Relaxed structures: P-3m1 PtSe2(0001) on Fm-3m Pt(111)

4 cells of PtSe2(0001) on 7 of Pt(111), with [1-210] along [2-31]; the film is strained by −1.3% and −1.3% in the plane and +2.2% along its normal. The learned potential PET-MAD placed the film on the substrate, for up to three pairs of terminations. DFT then relaxed up to 6 Å on each side of the interface, with the rest of the substrate held and the rest of the film rigid, and the same atoms of each slab alone.

The interface (54 Pt and 24 Se atoms), relaxed in r2SCAN+rVV10:
78
Lattice="-1.3914 7.2298 0 -5.5655 -4.8199 0 0 0 40.32" pbc="T T F"
Pt -5.564 -1.602 6.651
Pt -2.781 -1.602 6.651
Pt -4.172 0.808 6.651
Pt -1.389 0.808 6.651
Pt -5.564 3.218 6.651
Pt -2.781 3.218 6.651
Pt -1.39 5.628 6.651
Pt -5.565 -3.213 8.942
Pt -4.173 -0.803 8.942
Pt -1.391 -0.803 8.942
Pt -5.565 1.607 8.942
Pt -2.782 1.607 8.942
Pt -4.173 4.017 8.942
Pt -1.39 4.017 8.942
Pt -4.174 -2.41 11.194
Pt -5.566 0 11.194
Pt -2.783 0 11.194
Pt 0 0 11.194
Pt -4.174 2.41 11.194
Pt -1.391 2.41 11.194
Pt -2.783 4.82 11.194
Pt -5.56 -1.601 13.438
Pt -2.784 -1.597 13.443
Pt -4.165 0.809 13.441
Pt -1.392 0.802 13.443
Pt -5.564 3.219 13.425
Pt -2.782 3.215 13.439
Pt -1.392 5.63 13.439
Pt -5.557 -3.228 15.68
Pt -4.184 -0.781 15.715
Pt -1.394 -0.816 15.714
Pt -5.544 1.625 15.681
Pt -2.759 1.612 15.712
Pt -4.186 4.03 15.683
Pt -1.386 4.023 15.684
Pt -4.176 -2.384 17.991
Pt -2.769 0.018 18.028
Pt -5.572 0.057 18.003
Pt -6.949 2.412 17.992
Pt -4.15 2.431 17.991
Pt -1.334 2.423 17.997
Pt -2.798 4.799 18
Se -5.497 -2.376 20.24
Se -6.285 1.255 20.239
Se -3.471 3.578 20.239
Se -2.766 0.016 20.407
Pt -4.865 -0.376 21.662
Pt -2.056 2.029 21.662
Pt -5.548 3.23 21.663
Pt -2.768 5.623 21.662
Se -3.451 -2.01 22.989
Se -0.667 0.435 22.989
Se -4.178 1.623 22.99
Se -1.374 4.032 22.953
Se -5.545 -2.392 25.626
Se -2.762 0.018 25.626
Se -6.24 1.223 25.626
Se -3.458 3.633 25.626
Pt -4.849 -0.384 26.957
Pt -2.066 2.026 26.957
Pt -5.545 3.231 26.957
Pt -2.762 5.641 26.957
Se -3.458 -1.99 28.288
Se -0.675 0.42 28.288
Se -4.153 1.625 28.288
Se -1.371 4.035 28.288
Se -5.543 -2.389 31.028
Se -2.76 0.02 31.028
Se -6.238 1.225 31.028
Se -3.456 3.635 31.028
Pt -4.846 -0.38 32.341
Pt -2.064 2.03 32.341
Pt -5.542 3.235 32.341
Pt -2.759 5.645 32.341
Se -3.454 -1.987 33.675
Se -0.672 0.423 33.675
Se -4.15 1.628 33.675
Se -1.367 4.038 33.675

The strained slab of P-3m1 PtSe2(0001) alone (12 Pt and 24 Se atoms), relaxed in r2SCAN+rVV10:
36
Lattice="-1.3914 7.2298 0 -5.5655 -4.8199 0 0 0 26.88" pbc="T T F"
Se -5.543 -2.392 6.72
Se -2.759 0.018 6.72
Se -6.237 1.223 6.718
Se -3.456 3.633 6.719
Pt -4.846 -0.383 8.057
Pt -2.064 2.027 8.057
Pt -5.543 3.233 8.057
Pt -2.759 5.642 8.057
Se -3.455 -1.99 9.371
Se -0.673 0.42 9.372
Se -4.152 1.626 9.372
Se -1.368 4.035 9.371
Se -5.545 -2.389 12.112
Se -2.762 0.021 12.112
Se -6.241 1.226 12.112
Se -3.458 3.636 12.112
Pt -4.849 -0.381 13.443
Pt -2.066 2.029 13.443
Pt -5.545 3.234 13.443
Pt -2.762 5.644 13.443
Se -3.458 -1.987 14.774
Se -0.675 0.423 14.774
Se -4.154 1.628 14.774
Se -1.371 4.038 14.774
Se -5.543 -2.386 17.514
Se -2.76 0.023 17.514
Se -6.239 1.228 17.514
Se -3.456 3.638 17.514
Pt -4.847 -0.377 18.827
Pt -2.064 2.033 18.827
Pt -5.542 3.238 18.827
Pt -2.76 5.648 18.827
Se -3.455 -1.984 20.161
Se -0.672 0.426 20.161
Se -4.15 1.631 20.161
Se -1.368 4.041 20.161
